Relaxed structures from a DFT study of an ordered monolayer of the thiol C4H10S (R-SH → RS* + ½ H2, R = butyl) on bare Ir(111)

They can include metastable forms, forms that only their symmetry keeps from distorting, and reference structures, such as a clean host or a free molecule. Many lattices were held, and may come from another functional. Learned potentials proposed many of the starting structures, and made any amorphous part.

A slab (4 C, 9 H, 12 Ir and 1 S atoms), relaxed in rev-vdW-DF2 with the first 6 atoms held:
26
Lattice="-4.0664 -2.3477 0 0 -4.6954 0 0 0 30" pbc="T T F"
Ir -2.711 -3.13 1
Ir 0 -3.13 1
Ir -1.355 -0.783 1
Ir -1.355 -3.913 3.213
Ir -2.711 -1.565 3.213
Ir 0 -1.565 3.213
Ir -2.705 -4.685 5.447
Ir -1.354 -2.349 5.401
Ir -0.006 -0.009 5.447
Ir -0.005 -3.128 7.573
Ir -1.355 -5.473 7.709
Ir -2.715 -3.133 7.709
S -1.865 -2.053 9.609
H -3.205 -4.955 10.574
H -0.016 -4.169 10.589
C -3.113 -6.032 10.788
C -2.594 -1.614 12.194
H -2.453 -2.705 12.323
H -1.589 -1.164 12.307
H -3.657 -4.695 13.173
H -0.446 -3.892 13.196
C -3.51 -5.784 13.302
C -2.949 -6.075 14.694
H -1.96 -5.604 14.827
H -2.821 -2.464 14.85
H -3.61 -5.697 15.489

A slab (4 C, 9 H, 12 Ir and 1 S atoms), relaxed in rev-vdW-DF2 with the first 6 atoms held:
26
Lattice="-4.0664 -2.3477 0 0 -4.6954 0 0 0 30" pbc="T T F"
Ir -2.711 -3.13 1
Ir 0 -3.13 1
Ir -1.355 -0.783 1
Ir -1.355 -3.913 3.213
Ir -2.711 -1.565 3.213
Ir 0 -1.565 3.213
Ir -2.716 -4.681 5.448
Ir -4.062 -2.349 5.401
Ir -1.346 -2.362 5.45
Ir -1.344 -0.781 7.572
Ir -4.06 -5.475 7.709
Ir -2.696 -3.136 7.712
S -3.58 -6.76 9.601
H -1.519 -0.949 10.337
C -2.431 -6.006 10.832
H -2.988 -5.131 11.215
H -1.411 -3.069 11.568
C -2.133 -2.316 11.939
H -3.054 -2.874 12.189
H -0.685 -1.083 12.972
C -1.606 -1.644 13.209
H -2.339 -5.583 13.545
H -0.602 -3.401 14.025
C -1.332 -2.636 14.338
H -2.255 -3.163 14.634
H -0.933 -2.134 15.232

A slab (4 C, 9 H, 12 Ir and 1 S atoms), relaxed in rev-vdW-DF2 with the first 6 atoms held:
26
Lattice="-4.0664 -2.3477 0 0 -4.6954 0 0 0 30" pbc="T T F"
Ir -2.711 -3.13 1
Ir 0 -3.13 1
Ir -1.355 -0.783 1
Ir -1.355 -3.913 3.213
Ir -2.711 -1.565 3.213
Ir 0 -1.565 3.213
Ir -2.704 -4.68 5.442
Ir -1.34 -2.355 5.446
Ir -4.054 -2.344 5.407
Ir -1.335 -0.773 7.574
Ir -2.72 -3.143 7.707
Ir -0.004 -3.139 7.705
S -3.122 -1.804 9.59
H -1.124 -5.232 10.363
C -0.277 -4.729 10.851
H -0.645 -3.79 11.303
H -3.437 -4.253 11.437
C -3.647 -3.262 11.881
H -2.662 -2.828 12.133
H -1.363 -1.545 12.939
C -0.397 -1.06 13.169
H -0.652 -4.75 13.549
H -3.457 -5.202 13.903
C -3.73 -4.193 14.254
H -2.795 -3.684 14.545
H -0.28 -1.957 15.16

A slab (8 C, 18 H, 28 Ir and 2 S atoms), relaxed in rev-vdW-DF2 with the first 14 atoms held:
56
Lattice="-9.4882 -2.3477 0 0 -4.6954 0 0 0 30" pbc="T T F"
Ir -6.777 -5.478 1
Ir -4.066 -5.478 1
Ir -8.133 -3.13 1
Ir -5.422 -3.13 1
Ir -2.711 -3.13 1
Ir 0 -3.13 1
Ir -1.355 -0.783 1
Ir -8.133 -6.261 3.213
Ir -6.777 -3.913 3.213
Ir -4.066 -3.913 3.213
Ir -1.355 -3.913 3.213
Ir -5.422 -1.565 3.213
Ir -2.711 -1.565 3.213
Ir 0 -1.565 3.213
Ir -8.127 -4.688 5.447
Ir -5.432 -4.703 5.415
Ir -2.702 -4.681 5.442
Ir -6.783 -2.348 5.412
Ir -4.061 -2.347 5.416
Ir -1.353 -2.347 5.412
Ir -0.004 -0.009 5.452
Ir -4.1 -5.453 7.573
Ir -5.396 -3.165 7.592
Ir -0.007 -3.131 7.579
Ir -6.761 -5.488 7.712
Ir -8.136 -3.13 7.708
Ir -2.728 -3.124 7.713
Ir -1.357 -0.786 7.713
S -7.181 -2.114 9.601
S -1.983 -1.993 9.628
H -4.071 -5.423 9.937
H -9.155 -5.479 10.119
C -3.313 -1.178 10.614
C -8.383 -5.979 10.728
H -4.499 -2.935 10.99
H -2.805 -5.045 11.14
H -7.792 -5.196 11.236
H -0.115 -0.657 11.166
C -3.955 -2.168 11.574
C -8.988 -2.268 11.717
H -5.687 -5.636 11.968
H -1.12 -3.298 12.24
H -8.187 -2.839 12.223
H -3.172 -2.698 12.15
C -4.911 -1.475 12.547
C -0.35 -3.892 12.765
H -6.112 -3.241 12.974
H -4.36 -5.396 13.111
H -9.207 -5.508 13.303
H -1.65 -0.883 13.254
C -5.561 -2.459 13.52
C -1.009 -4.84 13.765
H -4.799 -2.962 14.138
H -6.266 -1.956 14.2
H -0.252 -0.707 14.338
H -1.634 -4.292 14.488

A slab (8 C, 18 H, 28 Ir and 2 S atoms), relaxed in rev-vdW-DF2 with the first 14 atoms held:
56
Lattice="-9.4882 -2.3477 0 0 -4.6954 0 0 0 30" pbc="T T F"
Ir -6.777 -5.478 1
Ir -4.066 -5.478 1
Ir -8.133 -3.13 1
Ir -5.422 -3.13 1
Ir -2.711 -3.13 1
Ir 0 -3.13 1
Ir -1.355 -0.783 1
Ir -8.133 -6.261 3.213
Ir -6.777 -3.913 3.213
Ir -4.066 -3.913 3.213
Ir -1.355 -3.913 3.213
Ir -5.422 -1.565 3.213
Ir -2.711 -1.565 3.213
Ir 0 -1.565 3.213
Ir -9.477 -7.029 5.45
Ir -8.133 -4.7 5.411
Ir -5.425 -4.698 5.411
Ir -2.717 -4.694 5.42
Ir -6.779 -2.367 5.444
Ir -4.078 -2.335 5.448
Ir -1.35 -2.345 5.419
Ir -6.78 -5.53 7.58
Ir -2.681 -3.107 7.594
Ir -1.39 -0.757 7.595
Ir -4.051 -5.477 7.723
Ir -8.129 -3.137 7.691
Ir -5.429 -3.135 7.693
Ir -0.019 -3.126 7.724
S -8.607 -4.406 9.604
S -4.97 -4.42 9.597
H -0.923 -0.489 10.138
H -3.075 -2.977 10.176
C -0.3 -1.186 10.73
C -3.778 -3.607 10.754
H -3.214 -4.432 11.226
H -0.951 -1.968 11.159
H -8.326 -6.752 11.305
H -5.091 -1.97 11.252
C -8.962 -2.819 11.795
C -4.588 -2.808 11.77
H -5.398 -3.447 12.174
H -8.271 -3.544 12.267
H -1.007 -3.77 12.404
H -2.932 -1.639 12.527
C -0.334 -4.508 12.877
C -3.739 -2.28 12.929
H -0.99 -0.572 13.342
H -3.236 -3.127 13.432
H -8.269 -5.46 13.507
H -5.07 -5.332 13.468
C -4.568 -1.495 13.945
C -8.976 -6.178 13.955
H -5.352 -2.131 14.387
H -8.383 -2.224 14.514
H -0.113 -3.284 14.679
H -3.945 -1.11 14.767

A slab (8 C, 18 H, 28 Ir and 2 S atoms), relaxed in rev-vdW-DF2 with the first 14 atoms held:
56
Lattice="-9.4882 -2.3477 0 0 -4.6954 0 0 0 30" pbc="T T F"
Ir -6.777 -5.478 1
Ir -4.066 -5.478 1
Ir -8.133 -3.13 1
Ir -5.422 -3.13 1
Ir -2.711 -3.13 1
Ir 0 -3.13 1
Ir -1.355 -0.783 1
Ir -8.133 -6.261 3.213
Ir -6.777 -3.913 3.213
Ir -4.066 -3.913 3.213
Ir -1.355 -3.913 3.213
Ir -5.422 -1.565 3.213
Ir -2.711 -1.565 3.213
Ir 0 -1.565 3.213
Ir -8.139 -4.695 5.418
Ir -5.417 -4.694 5.412
Ir -0.009 -4.68 5.443
Ir -6.769 -2.355 5.417
Ir -4.071 -2.342 5.445
Ir -1.359 -2.345 5.413
Ir -2.708 -4.703 5.453
Ir -6.805 -5.506 7.591
Ir -8.1 -3.101 7.573
Ir -2.706 -3.126 7.579
Ir -9.478 -5.468 7.719
Ir -4.069 -5.48 7.708
Ir -5.438 -3.138 7.716
Ir -1.357 -0.78 7.718
S -5.006 -4.473 9.602
S -0.707 -1.975 9.641
H -8.146 -2.986 9.9
H -3.046 -3.124 10.126
C -8.794 -3.575 10.586
C -3.737 -3.741 10.727
H -8.197 -4.429 10.948
H -3.17 -4.597 11.134
H -0.394 -4.202 11.305
H -4.959 -2.079 11.349
C -9.307 -2.702 11.724
C -4.425 -2.929 11.815
H -7.462 -6.29 11.964
H -5.198 -3.547 12.31
H -2.68 -1.781 12.364
H -0.523 -0.932 12.353
C -8.156 -2.184 12.593
C -3.436 -2.414 12.864
H -7.569 -3.044 12.965
H -2.881 -3.269 13.295
H -9.221 -5.166 13.433
H -4.687 -5.467 13.569
C -8.643 -6.041 13.774
C -4.127 -1.629 13.979
H -9.298 -6.633 14.434
H -7.801 -5.673 14.382
H -4.846 -2.265 14.521
H -3.403 -1.241 14.713

A slab (4 C, 9 H, 16 Ir and 1 S atoms), relaxed in rev-vdW-DF2 with the first 8 atoms held:
30
Lattice="2.7109 4.6954 0 -2.7109 4.6954 0 0 0 30" pbc="T T F"
Ir 0 1.565 1
Ir -1.355 3.913 1
Ir 1.355 3.913 1
Ir 0 6.261 1
Ir 0 3.13 3.213
Ir -1.355 5.478 3.213
Ir 1.356 5.478 3.213
Ir 0 7.826 3.213
Ir -1.352 2.349 5.417
Ir 0.001 4.693 5.416
Ir 2.706 4.698 5.431
Ir 1.349 2.352 5.456
Ir -1.315 3.891 7.606
Ir -0.015 6.271 7.587
Ir 0.007 1.563 7.724
Ir 1.357 3.909 7.721
S 2.21 4.976 9.621
H 0.278 6.413 10.07
H -0.512 4.117 10.597
C 0.902 5.732 10.685
C 0.061 4.665 11.369
H 1.467 6.342 11.413
H 0.718 3.925 11.867
H -1.514 6.045 11.894
H 0.313 8.406 12.29
C -0.895 5.278 12.397
C -1.792 4.229 13.05
H -0.312 5.81 13.171
H -1.192 3.468 13.576
H -2.479 4.678 13.784

A slab (4 C, 9 H, 16 Ir and 1 S atoms), relaxed in rev-vdW-DF2 with the first 8 atoms held:
30
Lattice="-5.4218 0 0 0 -4.6954 0 0 0 30" pbc="T T F"
Ir -2.711 -3.13 1
Ir 0 -3.13 1
Ir -4.066 -0.783 1
Ir -1.355 -0.783 1
Ir -4.066 -3.913 3.213
Ir -1.355 -3.913 3.213
Ir -2.711 -1.565 3.213
Ir 0 -1.565 3.213
Ir -0.003 -4.694 5.419
Ir -4.074 -2.355 5.422
Ir -1.348 -2.34 5.445
Ir -2.704 -0.004 5.42
Ir -2.741 -3.112 7.585
Ir -4.039 -0.814 7.6
Ir -5.411 -3.137 7.706
Ir -1.361 -0.78 7.701
S -0.518 -4.409 9.609
H -2.437 -2.945 10.013
H -3.246 -0.515 10.645
C -1.816 -3.607 10.651
H -1.244 -2.966 11.348
C -2.671 -4.625 11.387
H -4.219 -3.183 11.8
H -2.032 -0.644 11.938
H -5.145 -0.794 12.326
C -3.629 -3.933 12.359
H -3.046 -3.368 13.109
C -4.563 -0.219 13.065
H -5.272 -4.394 13.729
H -3.997 -0.937 13.678

A slab (4 C, 9 H, 16 Ir and 1 S atoms), relaxed in rev-vdW-DF2 with the first 8 atoms held:
30
Lattice="-5.4218 0 0 0 -4.6954 0 0 0 30" pbc="T T F"
Ir -2.711 -3.13 1
Ir 0 -3.13 1
Ir -4.066 -0.783 1
Ir -1.355 -0.783 1
Ir -4.066 -3.913 3.213
Ir -1.355 -3.913 3.213
Ir -2.711 -1.565 3.213
Ir 0 -1.565 3.213
Ir -0.002 -4.684 5.445
Ir -4.07 -2.349 5.416
Ir -1.348 -2.344 5.423
Ir -2.701 -0.005 5.421
Ir -2.738 -3.165 7.588
Ir -4.039 -0.767 7.59
Ir -0.009 -3.128 7.702
Ir -1.378 -0.797 7.702
S -0.527 -1.859 9.613
H -2.467 -3.311 9.972
C -1.83 -2.686 10.633
H -3.224 -1.049 10.709
H -1.266 -3.369 11.295
C -2.669 -1.692 11.419
H -4.259 -3.117 11.727
H -2.021 -1.026 12.019
C -3.652 -2.423 12.339
H -5.122 -0.823 12.407
H -3.086 -3.055 13.049
C -4.563 -1.467 13.106
H -5.293 -2.012 13.726
H -3.981 -0.81 13.773
